Relaxed point defects in CaHf3N4 (Cmmm)

Each is one defect in a periodic cell, named by the atoms that it adds and removes. Nearby atoms may have rearranged, and its site needn't be the most stable one. Unless it was free, the lattice is the bulk crystal's, which may come from another functional.

One N vacancy (Ca9Hf27N35), relaxed in r2SCAN:
71
Lattice="0 0 9.6874 0 -9.1694 3.2291 9.7996 -4.5847 0" pbc="T T T"
Hf 4.89 -6.879 1.634
Hf 8.167 -6.88 1.619
N 1.514 -4.579 1.604
N 5.026 -4.587 1.615
N 8.039 -4.584 1.619
Hf 1.633 -2.295 1.612
N 6.506 -11.529 3.227
Hf 3.257 -9.165 3.232
Ca 6.543 -9.175 3.23
Ca 0.001 -9.144 3.23
N 3.297 -6.942 3.229
N 6.545 -6.816 3.23
Hf 0.001 -4.598 3.229
Ca 3.257 -4.587 3.227
Hf 6.536 -4.589 3.229
N 0.002 -2.386 3.221
N 3.265 -2.226 3.238
Ca 0 -0.004 3.224
Hf 4.911 -11.463 4.824
N 4.773 -9.173 4.846
Hf 4.903 -6.871 4.817
N 5.02 -4.591 4.844
N 8.039 -4.583 4.845
Hf 8.097 -11.464 4.897
N 1.762 -9.168 4.85
N 8.283 -9.16 4.854
Hf 1.694 -6.877 4.893
Hf 8.187 -6.894 4.852
N 1.519 -4.578 4.853
Hf 1.6 -2.313 4.856
Hf 0 -4.599 6.449
N 6.513 -11.521 6.47
Hf 3.262 -9.176 6.456
Ca 6.532 -9.159 6.46
N 3.288 -6.94 6.469
N 0.004 -6.82 6.46
N 6.52 -6.806 6.466
Ca 3.268 -4.576 6.463
Hf 6.538 -4.59 6.458
N 0.001 -2.356 6.457
N 3.281 -2.223 6.453
Hf 4.902 -11.461 8.067
Hf 8.19 -11.451 8.067
N 1.762 -9.166 8.071
N 4.777 -9.172 8.072
N 8.29 -9.165 8.075
Hf 1.61 -6.868 8.074
Hf 4.892 -6.878 8.079
Hf 8.193 -6.872 8.06
N 1.508 -4.581 8.073
N 5.029 -4.585 8.071
N 8.04 -4.585 8.068
Hf 1.622 -2.283 8.063
N 6.513 -11.527 9.678
N 9.797 -11.388 9.686
Ca 0 -9.158 9.693
Hf 3.262 -9.177 9.687
Ca 6.533 -9.16 9.685
N 3.288 -6.939 9.676
N 9.799 -6.929 9.697
N 6.535 -6.803 9.679
Hf 0 -4.586 9.695
Ca 3.268 -4.576 9.685
Hf 6.546 -4.583 9.689
N 3.253 -2.222 9.685
Hf 1.704 -6.877 11.25
Hf 4.902 -11.458 11.328
Hf 8.103 -11.459 11.253
N 1.76 -9.17 11.296
N 4.777 -9.169 11.301
N 8.286 -9.167 11.291
